Relaxed point defects in Zn2Sn2SbAs3 (C2)

Each is one defect in a periodic cell, named by the atoms that it adds and removes. Nearby atoms may have rearranged, and its site needn't be the most stable one. Unless it was free, the lattice is the bulk crystal's, which may come from another functional.

One interstitial Sb atom (As18Sb7Sn12Zn12, charge -3), loosely relaxed in r2SCAN+rVV10:
49
Lattice="-4.011 8.9152 -5.3314 4.011 8.9152 5.3314 5.3056 0 -10.6667" pbc="T T T"
Sn 2.4 11.104 -13.263
As 2.484 7.471 -12.026
As 2.693 13.338 -11.871
Zn 1.107 9.463 -11.665
Sb 5.157 10.319 -10.532
Zn 2.969 6.074 -10.087
Zn 3.221 11.968 -9.896
As 1.374 10.386 -9.403
Sb 4.208 3.204 -9.183
Sn 5.961 14.741 -8.66
Sn 6.05 8.896 -8.243
As 3.978 7.156 -8.143
As 4.023 13.167 -7.937
Sn 1.992 8.693 -7.436
Sn 1.973 14.739 -7.399
As -0.122 7.365 -6.574
As 0.009 13.234 -6.527
Zn 4.614 5.681 -6.322
Zn -1.868 8.987 -6.001
Zn 4.913 12.019 -5.967
As 7.015 10.744 -5.883
Sb 2.741 16.734 -5.555
Sb 2.861 10.473 -5.456
Sb 2.534 4.409 -5.442
Zn 0.51 5.886 -4.71
Zn 0.786 11.836 -4.658
Zn 7.062 8.621 -4.582
As 5.228 7.051 -4.285
As -0.97 10.249 -4.126
As 5.127 13.484 -4.019
Sn 3.349 8.695 -3.365
Sn 3.043 14.9 -3.357
Sn 3.306 2.835 -3.276
As 1.317 1.28 -2.669
As 1.44 7.041 -2.739
As 1.26 13.122 -2.652
As 7.105 9.594 -2.36
Sn -0.557 3.036 -2.129
Sn -0.525 8.631 -2.072
Sn 5.554 11.649 -2.092
Sn -0.665 14.772 -2.119
As 3.546 10.233 -1.2
Zn 2.36 6.018 -0.675
Zn 1.759 11.814 -0.682
Sb -0.021 5.039 -0.328
Sb 0.009 16.508 -0.029
Zn 4.562 8.963 0.656
As 2.641 13.277 1.079
As 2.735 7.459 1.235

One interstitial Sb atom (As18Sb7Sn12Zn12, charge +2, atomic moments summing to 0.6 μB), relaxed in r2SCAN+rVV10:
49
Lattice="-4.011 8.9152 -5.3314 4.011 8.9152 5.3314 5.3056 0 -10.6667" pbc="T T T"
Sn 2.413 11.397 -14.103
As 2.538 7.41 -11.983
As 2.607 13.183 -12.002
Zn 0.733 9.013 -11.423
Sb 5.156 10.543 -10.69
Sb 5.294 16.519 -10.622
Zn 3.201 6.095 -10.081
Zn 3.084 11.91 -9.907
As 1.323 10.324 -9.435
Sn 6.018 8.856 -8.646
Sn 5.963 14.71 -8.643
As 3.981 1.461 -7.998
Sb 4.004 4.315 -7.983
As 3.977 7.318 -8.01
As 3.978 13.147 -8.003
Sn 1.937 8.851 -7.357
Sn 1.995 14.708 -7.357
As -0.07 7.346 -6.601
As 6.63 10.329 -6.566
As -0.041 13.275 -6.532
Zn -1.904 8.873 -6.121
Zn 4.866 11.915 -6.092
Zn 4.726 6.138 -5.912
Sb 2.66 16.524 -5.385
Sb 2.508 4.479 -5.337
Sb 2.799 10.539 -5.317
Zn 0.439 5.974 -4.656
Zn 7.23 9.019 -4.58
Zn 0.726 11.949 -4.621
As -0.837 10.094 -4.262
As 5.424 7.42 -4.008
As 5.35 13.193 -4.012
Sn 3.236 8.692 -3.278
Sn 3.352 14.779 -3.328
Sn 3.326 2.832 -3.243
As 1.325 1.28 -2.669
As 1.329 7.042 -2.667
As 1.32 13.249 -2.669
Sn -0.675 2.833 -2.09
Sn -0.584 8.686 -2.056
Sn -0.71 14.787 -2.022
Sn 5.556 11.421 -1.915
As 3.5 10.118 -1.087
Zn 2.211 5.966 -0.68
Zn 1.924 11.957 -0.713
Sb 0.148 4.472 0.008
Zn 4.555 8.89 0.771
As 2.695 13.279 1.199
As 2.72 7.359 1.252

One interstitial Sb atom (As18Sb7Sn12Zn12, charge -2, atomic moments summing to 0.6 μB), loosely relaxed in r2SCAN+rVV10:
49
Lattice="-4.011 8.9152 -5.3314 4.011 8.9152 5.3314 5.3056 0 -10.6667" pbc="T T T"
Sn 2.403 11.107 -13.261
As 2.522 7.435 -11.999
As 2.69 13.335 -11.863
Zn 1.105 9.405 -11.647
Sb 5.156 10.346 -10.57
Zn 3.009 6.051 -10.038
Zn 3.227 11.977 -9.888
As 1.383 10.386 -9.408
Sb 4.163 3.176 -9.182
Sn 5.957 14.747 -8.665
Sn 6.049 8.933 -8.27
As 3.994 7.187 -8.129
As 4.029 13.167 -7.932
Sn 1.99 8.705 -7.434
Sn 1.971 14.724 -7.418
As -0.13 7.39 -6.575
As -0.001 13.233 -6.527
Zn 4.62 5.692 -6.324
Zn -1.876 9.015 -6.006
Zn 4.894 11.991 -5.976
As 6.993 10.726 -5.908
Sb 2.697 16.741 -5.594
Sb 2.533 4.437 -5.436
Sb 2.843 10.472 -5.442
Zn 0.488 5.894 -4.722
Zn 0.786 11.859 -4.653
Zn 7.043 8.615 -4.611
As 5.214 7.056 -4.285
As -0.963 10.255 -4.12
As 5.176 13.428 -4.01
Sn 3.339 8.692 -3.357
Sn 3.141 14.904 -3.369
Sn 3.31 2.844 -3.284
As 1.321 1.284 -2.678
As 1.428 7.035 -2.75
As 1.273 13.19 -2.687
As 7.131 9.587 -2.37
Sn -0.56 3.016 -2.137
Sn -0.514 8.632 -2.078
Sn -0.674 14.785 -2.105
Sn 5.545 11.622 -2.028
As 3.52 10.215 -1.177
Zn 2.361 6.034 -0.692
Zn 1.769 11.865 -0.72
Sb 0.02 4.972 -0.288
Sb 0.006 16.526 -0.025
Zn 4.531 8.948 0.682
As 2.636 13.28 1.084
As 2.704 7.443 1.247

As in place of one Zn atom (As19Sb6Sn12Zn11, charge +3), loosely relaxed in r2SCAN+rVV10:
48
Lattice="-4.011 8.9152 -5.3314 4.011 8.9152 5.3314 5.3056 0 -10.6667" pbc="T T T"
As 2.604 7.29 -11.88
As 2.598 13.328 -11.889
As 0.707 8.871 -11.372
Zn 3.256 11.885 -10.046
Zn 3.187 5.91 -9.862
As 1.395 10.315 -9.413
Sn 5.914 14.655 -8.678
Sn 6.038 2.89 -8.605
Sn 6.037 8.781 -8.596
As 3.993 1.269 -8.035
As 4.036 7.199 -8.004
As 3.946 13.071 -8.007
Sn 1.98 14.689 -7.482
Sn 2.009 8.688 -7.355
Sn 1.928 2.817 -7.33
As -0.063 13.31 -6.555
As -0.075 7.341 -6.533
As 6.611 10.322 -6.523
Zn 4.767 5.945 -6.054
Zn -1.884 8.921 -6.036
Zn 4.76 11.848 -6.048
Sb 2.636 10.521 -5.356
Sb 2.656 4.595 -5.342
Sb 2.575 16.401 -5.297
Zn 0.529 5.932 -4.614
Zn 7.192 8.819 -4.65
Zn 0.56 11.91 -4.636
As 5.331 7.352 -4.128
As -1.275 10.355 -4.141
As 5.408 13.228 -4.113
Sn 3.272 2.863 -3.277
Sn 3.272 8.763 -3.289
Sn 3.407 14.665 -3.21
As 1.276 7.179 -2.664
As 1.337 13.166 -2.701
As 1.329 1.261 -2.637
Sn -0.68 2.831 -2.062
Sn -0.655 8.845 -2.082
Sn -0.646 14.735 -2.068
As 3.89 10.316 -1.242
Zn 2.11 5.953 -0.72
Zn 2.106 11.931 -0.742
Sb -0.017 4.59 -0.025
Sb 0.044 10.516 0.004
Sb 0.022 16.468 -0.009
Zn 4.504 9.026 0.731
As 2.772 7.34 1.203
As 2.718 13.291 1.226

Sb in place of one Zn atom (As18Sb7Sn12Zn11, charge +3), loosely relaxed in r2SCAN+rVV10:
48
Lattice="-4.011 8.9152 -5.3314 4.011 8.9152 5.3314 5.3056 0 -10.6667" pbc="T T T"
As 2.702 7.226 -11.916
As 2.595 13.332 -11.888
Sb 0.697 8.874 -11.371
Zn 3.276 11.922 -10.029
Zn 3.2 5.886 -9.855
As 1.419 10.394 -9.313
Sn 5.944 14.641 -8.697
Sn 6.069 2.91 -8.623
Sn 6.007 8.774 -8.603
As 3.964 1.35 -8.149
As 4.016 7.194 -8
As 3.971 13.092 -7.994
Sn 1.963 14.663 -7.493
Sn 1.918 2.847 -7.341
Sn 2.01 8.689 -7.317
As -0.084 7.34 -6.531
As 6.595 10.321 -6.55
As -0.075 13.302 -6.549
Zn 4.767 5.948 -6.054
Zn -1.887 8.92 -6.039
Zn 4.76 11.85 -6.042
Sb 2.658 4.598 -5.339
Sb 2.647 10.522 -5.335
Sb 2.461 16.32 -5.267
Zn 7.19 8.821 -4.699
Zn 0.535 5.938 -4.613
Zn 0.561 11.901 -4.634
As 5.348 7.352 -4.129
As -1.267 10.343 -4.141
As 5.389 13.248 -4.117
Sn 3.243 2.876 -3.259
Sn 3.301 8.767 -3.282
Sn 3.378 14.65 -3.196
As 1.312 7.186 -2.674
As 1.32 13.142 -2.682
As 1.32 1.25 -2.641
Sn -0.682 2.824 -2.058
Sn -0.613 8.841 -2.094
Sn -0.65 14.736 -2.07
As 3.903 10.319 -1.239
Zn 2.114 5.962 -0.725
Zn 2.109 11.912 -0.728
Sb -0.003 4.589 -0.032
Sb 0.034 10.514 0.006
Sb 0.026 16.467 -0.012
Zn 4.47 9.023 0.738
As 2.74 7.343 1.209
As 2.742 13.276 1.219

Sb in place of one Zn atom (As18Sb7Sn12Zn11, charge +1), relaxed in r2SCAN+rVV10:
48
Lattice="-4.011 8.9152 -5.3314 4.011 8.9152 5.3314 5.3056 0 -10.6667" pbc="T T T"
As 2.778 6.922 -12.029
As 2.553 13.268 -11.91
Sb 1.124 9.074 -11.506
Sb 5.187 10.483 -10.752
Zn 3.109 11.871 -9.943
Zn 3.238 5.85 -9.828
As 1.238 10.487 -9.135
Sn 5.998 14.514 -8.778
Sn 5.997 2.825 -8.651
Sn 5.983 8.848 -8.648
As 3.829 1.355 -8.235
As 3.985 7.263 -8.005
As 3.967 13.085 -8.009
Sn 1.862 2.825 -7.361
Sn 2.049 14.749 -7.406
Sn 1.975 8.784 -7.278
As 6.54 10.346 -6.568
As -0.079 7.343 -6.51
As -0.029 13.438 -6.401
Zn 4.738 5.918 -6.108
Zn -1.904 8.904 -6.046
Zn 4.726 11.898 -6.016
Sb 2.765 16.564 -5.37
Sb 2.66 4.543 -5.334
Sb 2.647 10.53 -5.251
Zn 7.159 8.818 -4.753
Zn 0.529 5.86 -4.646
Zn 0.519 11.873 -4.57
As 5.368 7.284 -4.154
As -1.293 10.263 -4.092
As 5.358 13.295 -4.088
Sn 3.344 8.705 -3.291
Sn 3.366 14.781 -3.27
Sn 3.225 3.012 -3.076
As 1.365 7.115 -2.703
As 1.333 13.214 -2.698
As 1.309 1.318 -2.594
Sn -0.645 8.639 -2.109
Sn -0.703 14.725 -2.07
Sn -0.717 2.851 -2.033
As 3.875 10.254 -1.241
Zn 2.033 11.813 -0.816
Zn 2.127 6.054 -0.646
Sb 0.051 4.604 0.007
Sb 0.012 16.425 -0.004
Zn 4.622 9.036 0.742
As 2.764 13.135 1.117
As 2.782 7.439 1.251

Zn in place of one As atom (As17Sb6Sn12Zn13, charge +1), relaxed in r2SCAN+rVV10:
48
Lattice="-4.011 8.9152 -5.3314 4.011 8.9152 5.3314 5.3056 0 -10.6667" pbc="T T T"
Sn 2.085 11.492 -13.711
As 2.607 13.325 -11.861
As 2.729 7.27 -11.848
Zn 1.02 8.858 -11.26
Sb 5.294 16.651 -10.498
Sb 5.367 4.376 -10.447
Zn 3.295 5.848 -9.878
Zn 3.209 11.93 -9.946
As 1.393 10.366 -9.4
Sn 5.974 8.818 -8.656
Sn 5.989 14.741 -8.58
Zn 3.99 1.026 -8.009
As 3.979 7.254 -8.004
As 3.981 13.171 -8.005
Sn 1.973 14.74 -7.428
Sn 1.987 8.82 -7.348
As -0.079 7.378 -6.561
As 6.571 10.365 -6.605
As -0.059 13.296 -6.566
Zn 4.663 5.847 -6.131
Zn 4.756 11.931 -6.064
Zn -1.863 9.004 -6.025
Sb 2.597 4.371 -5.562
Sb 2.664 16.643 -5.501
Sb 2.693 10.53 -5.274
Zn 0.564 5.866 -4.717
Zn 6.932 8.862 -4.735
Zn 0.624 11.99 -4.59
As 5.229 7.268 -4.159
As -1.12 10.332 -4.094
As 5.356 13.321 -4.145
Sn 3.361 14.862 -3.36
Sn 3.308 2.867 -3.319
Sn 3.221 8.708 -3.238
As 1.328 1.281 -2.672
As 1.327 7.01 -2.672
As 1.328 13.332 -2.668
Sn 5.884 11.483 -2.299
Sn -0.567 8.708 -2.102
Sn -0.65 2.867 -2.021
Sn -0.703 14.867 -1.975
As 3.78 10.329 -1.247
Zn 2.034 11.986 -0.748
Zn 2.095 5.869 -0.629
Sb -0.035 10.527 -0.064
Zn 4.516 8.998 0.685
As 2.732 7.375 1.223
As 2.716 13.296 1.225

Zn in place of one As atom (As17Sb6Sn12Zn13, charge -1, atomic moments summing to 1.1 μB), relaxed in r2SCAN+rVV10:
48
Lattice="-4.011 8.9152 -5.3314 4.011 8.9152 5.3314 5.3056 0 -10.6667" pbc="T T T"
As 2.606 7.361 -11.893
Zn 2.496 13.231 -11.775
Zn 0.74 8.919 -11.456
Sb 5.251 10.56 -10.699
Zn 3.282 5.946 -9.98
Zn 3.163 11.898 -9.814
As 1.328 10.327 -9.487
As 1.426 4.388 -9.445
Sn 6.017 8.769 -8.682
Sn 5.993 14.76 -8.633
Sn 5.989 2.791 -8.455
As 3.938 1.177 -8.104
As 4.012 7.202 -8.008
As 4.018 13.173 -7.945
Sn 2.003 2.793 -7.422
Sn 1.98 8.768 -7.439
Sn 1.984 14.731 -7.387
As -0.055 7.327 -6.565
As 6.589 10.299 -6.608
As -0.067 13.301 -6.548
Zn -1.859 8.921 -6.081
Zn 4.744 5.966 -6.029
Zn 4.801 11.876 -6.009
Sb 2.651 4.56 -5.365
Sb 2.66 10.508 -5.36
Sb 2.676 16.46 -5.319
Zn 7.197 8.847 -4.706
Zn 0.544 5.957 -4.611
Zn 0.554 11.889 -4.602
As -1.289 10.323 -4.169
As 5.352 7.33 -4.121
Sn 3.316 2.855 -3.273
Sn 3.319 8.786 -3.269
Sn 3.347 14.69 -3.28
As 1.325 1.268 -2.679
As 1.315 13.181 -2.676
As 1.33 7.194 -2.646
Sn -0.675 2.846 -2.052
Sn -0.673 8.807 -2.114
Sn -0.794 14.649 -1.985
As 3.918 10.345 -1.22
Zn 2.097 5.955 -0.669
Zn 2.079 11.917 -0.744
Sb 0.049 16.469 -0.056
Sb 0.046 4.489 0.057
Zn 4.579 8.941 0.688
As 2.796 7.334 1.245
As 2.725 13.293 1.212

Zn in place of one Sb atom (As18Sb5Sn12Zn13, charge +1), loosely relaxed in r2SCAN+rVV10:
48
Lattice="-4.011 8.9152 -5.3314 4.011 8.9152 5.3314 5.3056 0 -10.6667" pbc="T T T"
As 2.609 7.255 -11.91
As 2.622 13.271 -11.805
Zn 0.793 8.924 -11.426
Zn 3.16 5.962 -9.92
Zn 3.206 11.863 -9.887
As 1.375 10.283 -9.455
Sn 5.95 14.675 -8.659
Sn 5.989 3.054 -8.647
Sn 6.02 8.796 -8.614
As 4.058 1.309 -8.049
As 4.056 7.15 -8.009
As 3.946 13.137 -7.943
Sn 2.007 2.781 -7.377
Sn 1.979 8.717 -7.426
Sn 1.947 14.736 -7.369
As -0.083 7.344 -6.561
As 6.636 10.363 -6.567
As -0.125 13.233 -6.555
Zn 4.795 5.909 -6.023
Zn -1.908 8.957 -6.044
Zn 4.766 11.84 -6.044
Sb 2.65 4.555 -5.339
Sb 2.651 10.439 -5.338
Sb 2.652 16.51 -5.337
Zn 0.508 5.909 -4.646
Zn 7.214 8.958 -4.63
Zn 0.538 11.841 -4.631
As 5.389 7.346 -4.112
As -1.332 10.363 -4.108
As 5.432 13.233 -4.12
Sn 3.299 2.783 -3.3
Sn 3.361 14.738 -3.307
Sn 3.325 8.718 -3.25
As 1.249 7.152 -2.662
As 1.359 13.139 -2.734
As 1.249 1.309 -2.626
Sn -0.717 8.797 -2.06
Sn -0.685 3.052 -2.031
Sn -0.646 14.677 -2.018
As 3.932 10.281 -1.218
Zn 2.144 5.959 -0.754
Zn 2.102 11.862 -0.794
Zn -0.005 4.562 -0.005
Sb 0.001 10.519 -0.005
Sb -0.001 16.475 -0.004
Zn 4.51 8.921 0.755
As 2.683 13.269 1.127
As 2.694 7.255 1.233

Zn in place of one Sb atom (As18Sb5Sn12Zn13, charge -1), loosely relaxed in r2SCAN+rVV10:
48
Lattice="-4.011 8.9152 -5.3314 4.011 8.9152 5.3314 5.3056 0 -10.6667" pbc="T T T"
As 2.546 7.346 -11.922
As 2.597 13.21 -11.919
Zn 0.734 8.951 -11.412
Zn 3.298 6.031 -10.026
Zn 3.199 11.869 -9.946
As 1.512 4.351 -9.509
As 1.355 10.309 -9.435
Sn 5.947 2.972 -8.837
Sn 5.996 8.752 -8.593
Sn 5.974 14.683 -8.635
As 4.027 1.284 -8.037
As 3.99 7.159 -8.001
As 3.938 13.137 -7.983
Sn 2.017 2.807 -7.415
Sn 1.984 8.755 -7.391
Sn 1.9 14.694 -7.347
As -0.064 7.301 -6.569
As 6.604 10.288 -6.564
Zn 4.809 5.885 -6.057
Zn -1.884 8.914 -6.075
Zn 4.791 11.85 -6.072
Sb 2.652 4.553 -5.339
Sb 2.652 10.523 -5.34
Sb 2.653 16.469 -5.335
Zn 0.498 5.888 -4.615
Zn 7.191 8.91 -4.604
Zn 0.513 11.853 -4.608
As 5.369 7.303 -4.106
As -1.303 10.293 -4.113
Sn 3.288 2.81 -3.259
Sn 3.322 8.759 -3.286
Sn 3.403 14.69 -3.326
As 1.317 7.167 -2.675
As 1.367 13.132 -2.692
As 1.277 1.291 -2.635
Sn -0.691 8.756 -2.085
Sn -0.668 14.68 -2.043
Sn -0.651 2.973 -1.835
As 3.792 4.356 -1.167
As 3.949 10.31 -1.239
Zn 2.106 11.871 -0.726
Zn 2 6.037 -0.647
Zn 0.005 4.739 -0.007
Sb 0 10.477 -0.004
Sb 0.001 16.45 -0.008
Zn 4.572 8.956 0.74
As 2.764 7.349 1.248
As 2.709 13.213 1.246

Sn in place of one Zn atom (As18Sb6Sn13Zn11, charge +2), loosely relaxed in r2SCAN+rVV10:
48
Lattice="-4.011 8.9152 -5.3314 4.011 8.9152 5.3314 5.3056 0 -10.6667" pbc="T T T"
As 2.693 7.244 -11.916
As 2.591 13.321 -11.888
Sn 0.706 8.88 -11.37
Zn 3.264 11.92 -10.004
Zn 3.21 5.891 -9.881
As 1.411 10.396 -9.33
Sn 5.967 14.665 -8.675
Sn 6.05 2.888 -8.622
Sn 5.985 8.77 -8.605
As 3.963 1.342 -8.134
As 3.995 7.195 -7.997
As 3.986 13.116 -7.997
Sn 1.965 14.667 -7.469
Sn 1.938 2.85 -7.36
Sn 1.996 8.718 -7.336
As 6.588 10.319 -6.561
As -0.077 13.292 -6.55
As -0.084 7.341 -6.54
Zn 4.765 5.948 -6.051
Zn -1.893 8.918 -6.042
Zn 4.762 11.865 -6.046
Sb 2.658 4.591 -5.334
Sb 2.656 10.519 -5.331
Sb 2.485 16.34 -5.283
Zn 7.192 8.851 -4.688
Zn 0.539 5.943 -4.616
Zn 0.559 11.89 -4.63
As 5.361 7.35 -4.124
As -1.27 10.33 -4.131
As 5.382 13.266 -4.116
Sn 3.26 2.861 -3.259
Sn 3.318 8.771 -3.277
Sn 3.354 14.665 -3.219
As 1.318 1.245 -2.653
As 1.327 7.193 -2.676
As 1.318 13.133 -2.671
Sn -0.68 2.822 -2.059
Sn -0.621 8.816 -2.087
Sn -0.659 14.729 -2.071
As 3.921 10.321 -1.234
Zn 2.113 5.957 -0.725
Zn 2.111 11.897 -0.72
Sb 0.007 4.578 -0.023
Sb 0.023 10.51 0.003
Sb 0.017 16.464 -0.013
Zn 4.479 8.984 0.732
As 2.718 7.345 1.214
As 2.744 13.277 1.216

Sb in place of one Sn atom (As36Sb13Sn23Zn24, charge +1), relaxed in r2SCAN+rVV10:
96
Lattice="-1.3582 8.9152 -10.6647 13.3276 -5.9434 -0.004 -8.0221 -5.9434 -10.6627" pbc="T T T"
As 2.615 -1.741 -18.667
As -4.042 1.242 -18.676
Sn 0.61 -0.126 -18.054
Sn -6.032 2.813 -18.023
As 5.23 -4.547 -17.221
As -1.433 -1.566 -17.221
Zn 3.415 -2.988 -16.694
Zn -3.262 0.001 -16.709
Sb 1.285 -4.335 -16.006
Sb -5.367 -1.37 -15.996
Sb 1.289 1.597 -15.979
Sb -5.357 4.568 -15.977
Zn -0.815 -2.961 -15.285
Zn -7.478 -0.013 -15.286
Zn 5.847 -0.036 -15.288
Zn -0.82 2.974 -15.281
As 4.017 -7.516 -14.774
As -2.637 -4.538 -14.782
As 4.015 -1.58 -14.77
As -2.641 1.4 -14.775
Sn 1.973 -6.077 -13.939
Sn -4.685 -3.114 -13.941
Sn 1.972 -0.151 -13.922
Sn -4.689 2.816 -13.916
As 6.626 1.246 -13.353
As 6.623 -4.709 -13.336
As -0.025 -1.734 -13.327
As -0.029 4.216 -13.334
Sn 4.632 -9.081 -12.741
Sn -2.031 -6.084 -12.732
Sn 4.642 -3.113 -12.715
Sn -2.014 -0.14 -12.726
Sn 4.634 2.827 -12.732
Sn -2.025 5.796 -12.734
As 2.587 -4.544 -11.882
As -4.077 -1.56 -11.9
As 9.245 -1.558 -11.89
As 2.579 1.411 -11.888
Zn 0.732 -8.905 -11.384
Zn -5.935 -5.951 -11.385
Zn 7.439 -5.94 -11.381
Zn 0.746 -2.982 -11.364
Zn 7.413 0.002 -11.388
Zn 0.747 2.968 -11.377
Sb 5.296 -7.297 -10.678
Sb -1.375 -4.348 -10.655
Sb 5.307 -1.361 -10.657
Sb -1.361 1.605 -10.659
Sb 5.305 4.572 -10.667
Sb -1.358 7.531 -10.66
Zn -3.455 -2.933 -9.964
Zn 3.197 0.01 -9.958
Zn -3.462 2.984 -9.957
Zn 9.862 2.964 -9.994
Zn 3.192 5.937 -9.962
Zn 3.173 -5.936 -9.926
As 8.035 -4.53 -9.454
As 1.36 -7.513 -9.448
As -5.269 -4.543 -9.443
As 1.375 -1.566 -9.446
As 8.036 1.408 -9.448
As 1.371 4.369 -9.447
Sb 5.989 -9.057 -8.601
Sn -0.686 -6.082 -8.59
Sn 5.988 -3.106 -8.599
Sn -0.67 -0.138 -8.603
Sn 5.982 2.827 -8.606
Sn -0.677 5.787 -8.602
As 3.983 -4.681 -8.002
As -2.67 -1.725 -7.999
As 10.647 -1.728 -8.001
As 3.983 1.248 -8.004
Sn 8.677 -6.069 -7.419
Sn 1.98 -3.105 -7.393
Sn 8.65 -0.146 -7.403
Sn 1.986 2.828 -7.396
As 6.592 -1.558 -6.554
As -0.072 1.409 -6.554
As 6.598 -7.489 -6.547
As -0.068 -4.535 -6.549
Zn 4.728 -5.931 -6.045
Zn -1.896 -2.974 -6.043
Zn 11.421 -2.982 -6.046
Zn 4.758 0 -6.047
Sb 9.306 -4.345 -5.326
Sb 2.653 -1.365 -5.329
Zn 7.203 -2.966 -4.627
Zn 0.541 0 -4.628
As 5.383 -4.538 -4.114
As -1.281 -1.568 -4.113
Sn 9.994 -6.096 -3.275
Sn 3.321 -3.113 -3.271
As 7.992 -1.715 -2.681
As 1.335 1.247 -2.677
As 10.585 -4.527 -1.229
As 3.938 -1.56 -1.219

Zn in place of one Sn atom (As36Sb12Sn23Zn25, charge -2), relaxed in r2SCAN+rVV10:
96
Lattice="-1.3582 8.9152 -10.6647 13.3276 -5.9434 -0.004 -8.0221 -5.9434 -10.6627" pbc="T T T"
As 2.737 -1.629 -18.715
As -4.047 1.263 -18.656
Sn 0.693 -0.187 -18.091
Sn -6.059 2.883 -18.141
As 5.242 -4.505 -17.218
As -1.419 -1.544 -17.223
Zn 3.38 -2.927 -16.778
Zn -3.268 -0.002 -16.712
Sb 1.306 -4.333 -15.995
Sb -5.375 -1.376 -15.982
Sb 1.293 1.598 -16.02
Sb -5.403 4.569 -16.007
Zn -0.812 -2.964 -15.297
Zn -7.484 0.018 -15.291
Zn 5.828 0.072 -15.347
Zn -0.813 2.96 -15.297
As 4.028 -7.512 -14.772
As -2.644 -4.536 -14.767
As 4.03 -1.555 -14.8
As -2.65 1.402 -14.772
Sn 1.976 -0.137 -13.952
Sn 1.974 -6.087 -13.938
Sn -4.705 -3.12 -13.909
Sn -4.708 2.831 -13.941
As 6.628 -4.697 -13.326
As -0.029 -1.719 -13.335
As 6.638 1.241 -13.343
As -0.035 4.221 -13.343
Sn 4.623 -3.109 -12.752
Sn 4.652 -8.999 -12.666
Sn -2.026 -6.086 -12.713
Sn -2.048 -0.157 -12.725
Sn 4.646 2.831 -12.731
Sn -2.029 5.81 -12.712
As 2.577 -4.534 -11.889
As -4.112 -1.555 -11.866
As 9.238 -1.569 -11.888
As 2.576 1.415 -11.894
Zn 0.766 -8.92 -11.37
Zn 7.312 -5.982 -11.352
Zn 0.74 -2.981 -11.373
Zn 7.403 -0.003 -11.376
Zn 0.738 2.976 -11.376
Zn -5.902 -5.883 -11.321
Sb 5.3 -1.386 -10.662
Sb -1.363 1.591 -10.659
Sb 5.305 4.573 -10.659
Sb -1.366 7.569 -10.652
Sb -1.375 -4.33 -10.647
Sb 5.361 -7.441 -10.503
Zn 3.28 -5.986 -10.015
Zn 3.196 0 -9.964
Zn -3.482 2.954 -9.951
Zn 3.201 5.955 -9.951
Zn -3.542 -3.024 -9.937
Zn 9.865 3.013 -9.88
As 1.396 -7.507 -9.443
As 8.03 -4.564 -9.439
As -5.443 -4.449 -9.404
As 1.365 -1.567 -9.438
As 8.035 1.405 -9.449
As 1.362 4.384 -9.441
Zn 5.98 -9.075 -8.563
Sn -0.668 -6.101 -8.609
Sn 5.981 -3.138 -8.601
Sn -0.701 -0.158 -8.588
Sn 5.99 2.834 -8.592
Sn -0.684 5.826 -8.587
As 3.978 -4.725 -8.01
As -2.711 -1.727 -8.008
As 10.643 -1.721 -8.01
As 3.981 1.248 -8.005
Sn 8.571 -6.139 -7.367
Sn 1.993 -3.132 -7.397
Sn 8.643 -0.137 -7.393
Sn 1.98 2.831 -7.394
As 6.533 -7.594 -6.667
As -0.086 -4.531 -6.555
As 6.582 -1.564 -6.558
As -0.083 1.413 -6.554
Zn 4.814 -5.988 -6.056
Zn -1.934 -2.973 -6.042
Zn 11.407 -2.968 -6.036
Zn 4.746 -0.003 -6.034
Sb 9.31 -4.357 -5.346
Sb 2.64 -1.381 -5.321
Zn 7.209 -2.974 -4.624
Zn 0.539 0.008 -4.614
As 5.375 -4.547 -4.121
As -1.292 -1.568 -4.108
Sn 9.993 -6.067 -3.256
Sn 3.343 -3.114 -3.251
As 7.992 -1.727 -2.667
As 1.307 1.254 -2.658
As 10.623 -4.537 -1.212
As 3.918 -1.544 -1.212
